Relaxed surfaces of ZnPt3O7 (R-3)

Miller indices refer to the conventional cell with roughly a = 8.2 Å, c = 13.8 Å. A slab's termination, or an adsorbate's site, needn't be the most stable one. Unless it was free, the lattice is the bulk crystal's, which may come from another functional.

A (0001) slab (42 O, 18 Pt and 6 Zn atoms), relaxed in r2SCAN:
66
Lattice="8.1865 0 0 -4.0933 7.0897 0 0 0 26.3079" pbc="T T F"
Zn 0 0 7.476
O 6.298 0.341 7.496
O 1.239 1.465 7.496
O 4.742 5.284 7.496
O 4.093 2.363 7.579
O -1.163 3.371 7.605
O 1.756 4.398 7.605
O -0.593 6.411 7.605
Pt 2.912 1.02 8.542
Pt 5.847 2.012 8.542
Pt 3.52 4.057 8.542
Pt 0.589 3.023 8.561
Pt -1.77 5.068 8.561
Pt 1.181 6.088 8.561
O 4.668 0.679 9.509
O 2.347 2.708 9.509
O 5.265 3.703 9.509
O -0.613 1.753 9.554
O 0 4.726 9.591
O 2.881 5.683 9.554
O -2.269 6.744 9.554
Zn 0 0 10.181
Zn 0 4.726 11.614
O 0.633 2.939 12.12
O -1.865 5.072 12.12
O 1.232 6.169 12.12
O 0 0 12.152
O 2.923 1.011 12.2
O 5.85 2.026 12.2
O 3.507 4.053 12.2
Pt 4.676 0.652 13.155
Pt -0.583 1.711 13.153
Pt 2.32 2.714 13.155
Pt 5.284 3.724 13.155
Pt 2.903 5.729 13.153
Pt -2.32 6.739 13.153
O 6.43 0.337 14.107
O 1.17 1.353 14.107
O 4.68 5.4 14.107
O 4.093 2.363 14.155
O -1.232 3.284 14.188
O 1.865 4.381 14.188
O -0.633 6.514 14.188
Zn 0 4.726 14.693
Zn 4.093 2.363 16.127
O 0 4.726 16.717
O 4.706 0.61 16.754
O -0.575 1.685 16.799
O 2.269 2.709 16.754
O 5.305 3.77 16.754
O 2.922 5.75 16.799
O -2.347 6.745 16.799
Pt -1.181 3.365 17.746
Pt 1.77 4.385 17.746
Pt -0.589 6.43 17.746
Pt 6.433 0.351 17.766
Pt 1.181 1.343 17.766
Pt 4.666 5.395 17.766
O 0 0 18.729
O 0.593 3.042 18.703
O -1.756 5.055 18.703
O 1.163 6.082 18.703
O 2.854 0.898 18.812
O 5.982 2.023 18.812
Zn 4.093 2.363 18.832
O 3.444 4.169 18.812
